Relaxed structures: Cs2CaCd2O4

One point defect at a time was put into Cs2CaCd2O4: Ca-on-Cd antisite; Cd interstitial. The perfect cell has 27 atoms. Its lattice was held, and the atoms relaxed.

Cs2CaCd2O4 (C2/m), relaxed in HSE06 (our DFT code):
{"group": "C2/m", "cell": {"a": 13.708, "b": 3.773, "c": 9.595, "beta": 132.32}, "sites": [["Ca", "2a", 0, 0, 0], ["Cd", "4i", 0.1336, 0.5, 0.3602], ["Cs", "4i", 0.168, 0, 0.7709], ["O", "4i", 0.0585, 0.5, 0.9026], ["O", "4i", 0.2169, 0, 0.3336]]}

Cs2CaCd2O4 (C2/m), relaxed in PBEsol (our DFT code):
{"group": "C2/m", "cell": {"a": 13.545, "b": 3.735, "c": 9.422, "beta": 132.11}, "sites": [["Ca", "2a", 0, 0, 0], ["Cd", "4i", 0.1307, 0.5, 0.3629], ["Cs", "4i", 0.1674, 0, 0.7684], ["O", "4i", 0.0612, 0.5, 0.9044], ["O", "4i", 0.2148, 0, 0.3297]]}

Cs2CaCd2O4 (C2/m), relaxed in rev-vdW-DF2 (CP2K):
{"group": "C2/m", "cell": {"a": 13.747, "b": 3.801, "c": 9.576, "beta": 131.95}, "sites": [["Ca", "2a", 0, 0, 0], ["Cd", "4i", 0.1312, 0.5, 0.3622], ["Cs", "4i", 0.1651, 0, 0.766], ["O", "4i", 0.0612, 0.5, 0.9051], ["O", "4i", 0.215, 0, 0.3293]]}

A neutral Ca-on-Cd antisite in Cs2CaCd2O4 (C2/m), 27-atom cell, relaxed in HSE06 (our DFT code):
27
Lattice="6.8504 -5.659 -0.2239 -6.8504 -5.659 0.2239 -0.626 -5.659 -7.0785" pbc="T T T"
Ca -0.594 -13.2 -7.035
Ca -0.594 -9.436 -7.035
Ca -7.458 -11.318 -6.845
O -2.035 -15.076 -6.355
O -2.035 -7.56 -6.355
O -2.044 -11.318 -6.337
Cs 2.521 -7.56 -5.565
Cs 2.498 -11.318 -5.546
Cs -4.329 -9.417 -5.341
Cd 5.827 -9.447 -4.755
O 0.282 -5.659 -4.83
O 0.267 -13.211 -4.734
O 0.267 -9.425 -4.734
Cd -1.039 -11.318 -4.508
Cd -1.024 -7.53 -4.531
Cd 0.395 -9.426 -2.563
Ca 0.306 -5.659 -2.562
O -0.895 -7.535 -2.351
O -0.895 -3.783 -2.351
O -0.896 -11.318 -2.344
Cd -6.455 -7.551 -2.339
Cs 3.752 -7.549 -1.739
Cs -3.099 -9.428 -1.515
Cs -3.202 -5.659 -1.492
O 1.421 -9.425 -0.746
O 1.396 -5.659 -0.698
O 1.421 -1.893 -0.746

A neutral Ca-on-Cd antisite in Cs2CaCd2O4 (C2/m), 27-atom cell, relaxed in PBEsol (our DFT code):
27
Lattice="6.7699 -5.6022 -0.1899 -6.7699 -5.6022 0.1899 -0.6504 -5.6022 -6.9743" pbc="T T T"
Ca -0.621 -13.065 -6.932
Ca -0.621 -9.344 -6.932
Ca -7.406 -11.204 -6.782
O -2.066 -14.929 -6.277
O -2.077 -11.204 -6.26
O -2.066 -7.48 -6.277
Cs 2.459 -7.488 -5.459
Cs 2.436 -11.204 -5.427
Cs -4.311 -9.319 -5.27
O 0.267 -5.602 -4.791
O 0.234 -13.081 -4.684
O 0.234 -9.328 -4.684
Cd 5.69 -9.363 -4.638
Cd -1.105 -11.204 -4.424
Cd -1.08 -7.444 -4.448
Cd 0.436 -9.329 -2.543
Ca 0.338 -5.602 -2.543
Cd -6.334 -7.478 -2.354
O -0.889 -11.204 -2.288
O -0.884 -7.449 -2.288
O -0.884 -3.755 -2.288
Cs 3.711 -7.474 -1.712
Cs -3.059 -9.333 -1.522
Cs -3.162 -5.602 -1.5
O 1.423 -9.326 -0.718
O 1.391 -5.602 -0.666
O 1.423 -1.878 -0.718

A neutral Ca-on-Cd antisite in Cs2CaCd2O4 (C2/m), 27-atom cell, relaxed in r2SCAN (our DFT code):
27
Lattice="6.8457 -5.6406 -0.1939 -6.8457 -5.6406 0.1939 -0.6552 -5.6406 -7.0387" pbc="T T T"
Ca -0.625 -13.158 -6.998
Ca -0.625 -9.405 -6.998
Ca -7.487 -11.281 -6.841
O -2.069 -15.032 -6.327
O -2.079 -11.281 -6.312
O -2.069 -7.531 -6.327
Cs 2.473 -11.281 -5.48
Cs 2.496 -7.538 -5.509
Cs -4.35 -9.384 -5.315
O 0.256 -5.641 -4.819
O 0.228 -13.17 -4.721
O 0.228 -9.392 -4.721
Cd 5.772 -9.422 -4.685
Cd -1.094 -11.281 -4.47
Cd -1.074 -7.5 -4.491
Cd 0.423 -9.396 -2.564
Ca 0.323 -5.641 -2.555
Cd -6.423 -7.526 -2.37
O -0.887 -11.281 -2.317
O -0.887 -7.509 -2.316
O -0.887 -3.773 -2.316
Cs 3.742 -7.524 -1.732
Cs -3.103 -9.398 -1.538
Cs -3.202 -5.641 -1.515
O 1.423 -9.393 -0.733
O 1.401 -5.641 -0.682
O 1.423 -1.889 -0.733

A neutral Ca-on-Cd antisite in Cs2CaCd2O4 (C2/m), 27-atom cell, relaxed in rev-vdW-DF2 (CP2K):
27
Lattice="6.8707 -5.7008 -0.1875 -6.8707 -5.7008 0.1875 -0.6664 -5.7008 -7.107" pbc="T T T"
Ca -0.634 -13.297 -7.069
Ca -0.634 -9.506 -7.069
Ca -0.652 -5.701 -7.094
O -2.098 -15.192 -6.4
O -2.096 -11.402 -6.392
O -2.098 -7.611 -6.4
Cs 2.483 -11.402 -5.525
Cs 2.506 -7.616 -5.538
Cs -4.364 -9.487 -5.351
O 0.265 -5.701 -4.869
O 0.245 -13.308 -4.774
O 0.245 -9.496 -4.774
Cd 5.777 -9.516 -4.723
Cd -1.112 -11.402 -4.513
Cd -1.094 -7.586 -4.535
Cd 0.432 -9.495 -2.583
Ca 0.313 -5.701 -2.589
Cd -6.439 -7.607 -2.395
O -0.909 -11.402 -2.328
O -0.908 -7.582 -2.324
O -0.908 -3.819 -2.324
Cs 3.743 -7.605 -1.762
Cs -3.128 -9.498 -1.574
Cs -3.222 -5.701 -1.551
O 1.436 -9.496 -0.717
O 1.42 -5.701 -0.713
O 1.436 -1.906 -0.717

A neutral Cd interstitial in Cs2CaCd2O4 (C2/m), 27-atom cell, relaxed in HSE06 (our DFT code):
28
Lattice="6.8504 -5.659 -0.2239 -6.8504 -5.659 0.2239 -0.626 -5.659 -7.0785" pbc="T T T"
Ca 6.16 -11.337 -7.282
O -2.043 -11.337 -6.523
O -2.069 -15.087 -6.292
O -2.069 -7.587 -6.292
Cs 2.555 -11.337 -5.564
Cs 2.282 -7.602 -5.551
Cs -4.569 -9.414 -5.327
O 0.265 -13.217 -4.768
Cd -0.867 -11.337 -4.762
O 0.265 -9.458 -4.768
O 0.147 -5.678 -4.76
Cd 5.744 -9.446 -4.689
Cd -1.106 -7.57 -4.465
Cd -3.078 -11.337 -3.151
Cd 0.332 -9.49 -2.594
Cd 0.606 -5.678 -2.628
Cd -6.518 -7.525 -2.37
O -0.973 -11.337 -2.344
O -0.854 -7.552 -2.339
O -0.854 -3.805 -2.339
Cs -3.076 -5.678 -1.623
Cs 3.633 -7.958 -1.407
Cs -3.218 -9.057 -1.183
O 1.309 -9.51 -0.754
O 1.309 -1.847 -0.754
O 1.415 -5.678 -0.682
Ca -0.043 -7.564 -0.074
Ca -0.043 -3.793 -0.074

A neutral Cd interstitial in Cs2CaCd2O4 (C2/m), 27-atom cell, relaxed in PBEsol (our DFT code):
28
Lattice="6.7699 -5.6022 -0.1899 -6.7699 -5.6022 0.1899 -0.6504 -5.6022 -6.9743" pbc="T T T"
Ca 6.05 -11.224 -7.141
O -2.082 -11.225 -6.459
O -2.082 -14.926 -6.206
O -2.084 -7.522 -6.207
Cs 2.235 -7.546 -5.462
Cs 2.478 -11.224 -5.447
Cs -4.534 -9.298 -5.279
O 0.222 -13.067 -4.721
O 0.219 -9.381 -4.723
O 0.136 -5.622 -4.73
Cd -1.007 -11.226 -4.635
Cd 5.626 -9.356 -4.569
Cd -1.146 -7.49 -4.38
Cd -3.222 -11.218 -3.089
Cd 0.361 -9.418 -2.574
Cd 0.644 -5.621 -2.604
Cd -6.407 -7.428 -2.382
O -1.05 -11.225 -2.279
O -0.817 -7.462 -2.285
O -0.815 -3.781 -2.284
Cs -3.061 -5.62 -1.644
Cs 3.664 -7.899 -1.404
Cs -3.107 -8.941 -1.207
O 1.317 -9.428 -0.736
O 1.317 -1.815 -0.733
O 1.445 -5.622 -0.644
Ca -0.011 -7.471 -0.059
Ca -0.012 -3.773 -0.057

A neutral Cd interstitial in Cs2CaCd2O4 (C2/m), 27-atom cell, relaxed in r2SCAN (our DFT code):
28
Lattice="6.8457 -5.6406 -0.1939 -6.8457 -5.6406 0.1939 -0.6552 -5.6406 -7.0387" pbc="T T T"
Ca 6.121 -11.301 -7.208
O -2.093 -11.301 -6.508
O -2.091 -15.033 -6.257
O -2.091 -7.568 -6.257
Cs 2.519 -11.301 -5.497
Cs 2.262 -7.589 -5.508
Cs -4.584 -9.371 -5.313
O 0.216 -13.164 -4.759
O 0.216 -9.437 -4.759
O 0.122 -5.66 -4.755
Cd -0.969 -11.301 -4.706
Cd 5.699 -9.419 -4.615
Cd -1.147 -7.542 -4.421
Cd -3.167 -11.301 -3.133
Cd 0.351 -9.477 -2.595
Cd 0.64 -5.66 -2.624
Cd -6.495 -7.483 -2.401
O -1.032 -11.301 -2.311
O -0.822 -7.52 -2.312
O -0.822 -3.799 -2.312
Cs -3.097 -5.66 -1.657
Cs 3.674 -7.94 -1.405
Cs -3.172 -9.021 -1.211
O 1.313 -9.492 -0.75
O 1.435 -5.66 -0.658
O 1.313 -1.828 -0.75
Ca -0.025 -7.532 -0.065
Ca -0.025 -3.788 -0.065

A neutral Cd interstitial in Cs2CaCd2O4 (C2/m), 27-atom cell, relaxed in rev-vdW-DF2 (CP2K):
28
Lattice="6.8707 -5.7008 -0.1875 -6.8707 -5.7008 0.1875 -0.6664 -5.7008 -7.107" pbc="T T T"
Ca 6.135 -11.421 -7.27
O -2.124 -11.421 -6.558
O -2.109 -15.185 -6.322
O -2.109 -7.657 -6.322
Cs 2.278 -7.68 -5.573
Cs 2.536 -11.421 -5.526
Cs -4.593 -9.461 -5.385
O 0.233 -13.302 -4.819
O 0.233 -9.54 -4.819
O 0.128 -5.72 -4.812
Cd -0.977 -11.421 -4.737
Cd 5.708 -9.518 -4.644
Cd -1.162 -7.624 -4.456
Cd -3.249 -11.421 -3.223
Cd 0.356 -9.583 -2.62
Cd 0.636 -5.72 -2.641
Cd -6.515 -7.559 -2.432
O -1.064 -11.421 -2.314
O -0.842 -7.598 -2.313
O -0.842 -3.843 -2.313
Cs -3.132 -5.72 -1.675
Cs 3.698 -8.003 -1.443
Cs -3.173 -9.139 -1.255
O 1.323 -9.596 -0.744
O 1.455 -5.72 -0.65
O 1.323 -1.844 -0.744
Ca -0.022 -7.61 -0.056
Ca -0.022 -3.83 -0.056
